Relaxed structures: HgIn4P4S

Films of HgIn4P4S with (11-20) faces were cut to different thicknesses. Each has the bulk's composition, and bare surfaces. Indices refer to the conventional cell of the ordered crystal (R3m). The in-plane lattice was held at the bulk's, and all atoms relaxed.

The (11-20) surface of HgIn4P4S (R3m), 4.2 Å film, relaxed in HSE06:
20
Lattice="17.239 0.002 0 -1.0113 7.158 0 0 0 15.0776" pbc="T T F"
P 4.102 2.339 6.111
P 11.393 0.173 6.329
S 1.031 5.641 6.323
P 14.672 2.66 6.428
P 7.2 4.943 6.379
In 6.338 2.737 7.129
In 13.694 0.497 7.197
In 9.491 5.222 7.306
Hg 16.199 5.987 7.419
In 3.315 0.407 7.513
In 2.81 3.986 7.565
Hg 16.704 2.408 7.658
In 9.996 1.643 7.772
In 13.188 4.076 7.88
In 5.832 6.316 7.948
P 14.166 6.239 8.649
P 7.706 1.364 8.699
P 10.887 3.752 8.748
S 1.537 2.062 8.754
P 3.596 5.918 8.966

The (11-20) surface of HgIn4P4S (R3m), 4.2 Å film, relaxed in PBEsol:
20
Lattice="17.1476 0 0 -1.0068 7.1259 0 0 0 15.0776" pbc="T T F"
P 4.074 2.321 6.098
P 11.337 0.175 6.314
S 1.018 5.592 6.319
P 14.604 2.664 6.402
P 7.16 4.921 6.361
In 6.297 2.722 7.139
In 13.63 0.507 7.203
In 9.439 5.202 7.316
Hg 16.118 5.958 7.442
In 3.29 0.396 7.512
Hg 16.621 2.395 7.636
In 2.786 3.959 7.565
In 9.942 1.639 7.762
In 13.127 4.07 7.875
In 5.794 6.285 7.938
P 7.663 1.358 8.716
P 14.101 6.227 8.675
S 1.522 2.029 8.759
P 10.834 3.738 8.764
P 3.57 5.884 8.98

The (11-20) surface of HgIn4P4S (R3m), 4.2 Å film, relaxed in r2SCAN:
20
Lattice="17.2625 0.004 0 -1.0119 7.162 0 0 0 15.0776" pbc="T T F"
P 4.109 2.332 6.107
P 11.415 0.18 6.333
S 1.024 5.63 6.323
P 14.694 2.669 6.41
P 7.211 4.946 6.376
In 6.344 2.737 7.131
In 13.718 0.507 7.205
In 9.503 5.231 7.308
Hg 16.224 6 7.445
In 3.316 0.399 7.514
Hg 16.73 2.419 7.632
In 2.81 3.98 7.564
In 10.009 1.65 7.77
In 13.212 4.088 7.872
In 5.838 6.318 7.947
P 7.717 1.365 8.701
P 10.909 3.761 8.745
P 14.188 6.25 8.668
S 1.53 2.05 8.755
P 3.603 5.913 8.971

The (11-20) surface of HgIn4P4S (R3m), 6.2 Å film, relaxed in HSE06:
30
Lattice="17.239 0.002 0 -1.0113 7.158 0 0 0 17.1553" pbc="T T F"
P 11.25 0.39 6.283
P 4.182 1.848 6.267
P 14.223 3.246 6.268
P 7.204 4.694 6.269
S 0.341 6.012 6.425
In 13.658 0.876 6.848
In 6.592 2.332 6.833
Hg 16.549 3.689 6.831
In 9.605 5.19 6.833
In 2.633 6.646 6.85
P 7.851 0.957 8.578
In 10.414 1.286 8.578
S 0.852 2.429 8.578
In 3.337 2.702 8.578
P 10.858 3.824 8.578
In 13.425 4.123 8.578
P 3.837 5.232 8.578
In 6.391 5.577 8.578
P 13.936 6.662 8.578
Hg -0.84 7.069 8.578
In 13.658 0.876 10.307
In 6.592 2.332 10.322
Hg 16.549 3.689 10.325
In 9.605 5.19 10.322
In 2.633 6.646 10.306
S 0.341 6.012 10.731
P 11.25 0.39 10.872
P 4.182 1.848 10.889
P 14.223 3.246 10.887
P 7.204 4.694 10.887

The (11-20) surface of HgIn4P4S (R3m), 6.2 Å film, relaxed in PBEsol:
30
Lattice="17.1476 0 0 -1.0068 7.1259 0 0 0 17.1553" pbc="T T F"
P 11.187 0.401 6.274
P 4.144 1.851 6.256
P 14.15 3.241 6.263
P 7.152 4.684 6.257
S 0.321 5.982 6.426
In 9.548 5.174 6.849
In 13.592 0.876 6.87
In 6.55 2.325 6.851
Hg 16.455 3.669 6.884
In 2.614 6.622 6.869
P 7.818 0.944 8.578
In 10.376 1.266 8.578
S 0.841 2.402 8.578
In 3.329 2.672 8.578
P 10.806 3.801 8.578
In 13.363 4.092 8.578
P 3.822 5.197 8.578
In 6.371 5.537 8.578
P 13.886 6.623 8.578
Hg -0.805 7.004 8.578
In 13.592 0.876 10.286
In 6.55 2.325 10.304
Hg 16.455 3.669 10.271
In 9.548 5.174 10.306
In 2.614 6.622 10.287
S 0.321 5.982 10.73
P 11.187 0.401 10.882
P 4.144 1.851 10.899
P 14.15 3.241 10.892
P 7.152 4.684 10.898

The (11-20) surface of HgIn4P4S (R3m), 6.2 Å film, relaxed in r2SCAN:
30
Lattice="17.2625 0.004 0 -1.0119 7.162 0 0 0 17.1553" pbc="T T F"
P 11.263 0.399 6.276
P 4.19 1.851 6.258
P 14.24 3.259 6.264
P 7.211 4.702 6.26
S 0.345 6.01 6.417
In 13.675 0.884 6.845
In 6.603 2.334 6.829
In 9.615 5.199 6.828
In 2.639 6.651 6.848
Hg 16.56 3.682 6.86
P 7.866 0.958 8.578
In 10.43 1.289 8.578
S 0.869 2.42 8.578
In 3.357 2.7 8.578
P 10.87 3.831 8.578
In 13.437 4.129 8.578
P 3.848 5.234 8.578
In 6.405 5.578 8.578
P 13.955 6.669 8.578
Hg -0.845 7.049 8.578
In 13.675 0.884 10.31
In 6.603 2.334 10.327
Hg 16.56 3.682 10.296
In 9.615 5.199 10.327
In 2.639 6.651 10.307
S 0.345 6.01 10.739
P 11.263 0.399 10.879
P 4.19 1.851 10.898
P 14.24 3.259 10.892
P 7.211 4.702 10.895

The (11-20) surface of HgIn4P4S (R3m), 8.3 Å film, relaxed in HSE06:
40
Lattice="17.239 0.002 0 -1.0113 7.158 0 0 0 19.2329" pbc="T T F"
P 11.217 0.424 6.244
P 4.193 1.873 6.203
P 14.287 3.303 6.238
P 7.21 4.723 6.26
S 0.393 5.866 6.376
In 13.567 0.991 6.935
In 6.548 2.4 6.94
In 9.567 5.264 6.967
In 2.562 6.743 6.988
Hg 16.534 3.344 7.131
Hg -0.96 6.976 8.124
In 10.338 1.405 8.434
In 3.282 2.848 8.378
In 13.394 4.282 8.427
In 6.301 5.686 8.446
P 7.809 1.035 8.63
P 10.852 3.907 8.649
P 13.867 6.793 8.617
S 0.871 2.32 8.701
P 3.771 5.342 8.682
S 0.366 5.899 10.532
P 11.358 0.328 10.584
P 4.277 1.763 10.551
P 14.372 3.214 10.616
P 7.304 4.614 10.602
In 13.9 0.703 10.806
In 6.807 2.107 10.786
In 9.832 4.984 10.799
In 2.777 6.427 10.855
Hg -0.454 3.397 11.109
Hg 16.029 6.923 12.102
In 3.068 3.164 12.245
In 10.073 1.685 12.266
In 13.061 4.57 12.298
In 6.043 5.979 12.293
S 0.898 2.287 12.857
P 7.716 1.144 12.973
P 10.712 4.003 12.989
P 3.687 5.452 13.03
P 13.781 6.882 12.995

The (11-20) surface of HgIn4P4S (R3m), 8.3 Å film, relaxed in PBEsol:
40
Lattice="17.1476 0 0 -1.0068 7.1259 0 0 0 19.2329" pbc="T T F"
P 11.164 0.423 6.24
P 4.148 1.857 6.198
P 14.216 3.296 6.238
P 7.163 4.701 6.256
S 0.357 5.833 6.405
In 13.508 0.992 6.967
In 6.498 2.388 6.965
In 9.513 5.243 6.993
In 2.535 6.703 7.021
Hg 16.449 3.401 7.153
Hg -0.929 6.966 8.202
In 10.294 1.387 8.433
In 3.264 2.814 8.385
In 13.333 4.252 8.433
In 6.276 5.644 8.453
P 7.773 1.017 8.634
P 13.808 6.753 8.632
S 0.847 2.32 8.73
P 10.801 3.879 8.66
P 3.755 5.298 8.695
P 4.258 1.735 10.538
S 0.344 5.883 10.503
P 11.304 0.316 10.573
P 14.312 3.19 10.601
P 7.269 4.58 10.598
In 13.836 0.689 10.8
In 6.78 2.081 10.78
In 9.79 4.95 10.8
In 2.76 6.377 10.848
Hg -0.425 3.403 11.031
Hg 15.946 6.964 12.08
In 10.016 1.68 12.24
In 3.039 3.14 12.212
In 13.004 4.555 12.266
In 5.995 5.951 12.268
S 0.86 2.27 12.828
P 7.666 1.138 12.977
P 10.661 3.986 12.993
P 3.645 5.42 13.035
P 13.713 6.859 12.995

The (11-20) surface of HgIn4P4S (R3m), 8.3 Å film, relaxed in r2SCAN:
40
Lattice="17.2625 0.004 0 -1.0119 7.162 0 0 0 19.2329" pbc="T T F"
P 11.226 0.442 6.236
P 4.19 1.909 6.195
P 14.337 3.316 6.245
P 7.219 4.747 6.254
S 0.428 5.827 6.351
In 13.576 1.006 6.927
In 6.548 2.424 6.938
In 9.576 5.283 6.967
In 2.56 6.782 6.988
Hg 16.54 3.235 7.223
Hg 16.281 6.888 8.061
In 10.349 1.421 8.431
In 3.284 2.882 8.377
In 13.413 4.295 8.426
In 6.31 5.708 8.445
P 7.819 1.056 8.627
P 10.87 3.924 8.65
P 13.885 6.808 8.611
S 0.898 2.26 8.748
P 3.779 5.377 8.682
S 0.392 5.841 10.485
P 11.376 0.343 10.583
P 4.285 1.796 10.551
P 14.391 3.227 10.622
P 7.314 4.637 10.605
In 13.919 0.714 10.807
In 6.816 2.127 10.788
In 9.843 5.002 10.802
In 2.778 6.463 10.856
Hg 16.787 3.307 11.172
Hg 16.034 6.816 12.01
In 3.066 3.201 12.245
In 10.082 1.702 12.266
In 13.07 4.587 12.305
In 6.043 6.005 12.295
S 0.934 2.246 12.882
P 7.725 1.166 12.979
P 10.72 4.023 12.997
P 3.684 5.49 13.038
P 13.831 6.897 12.987
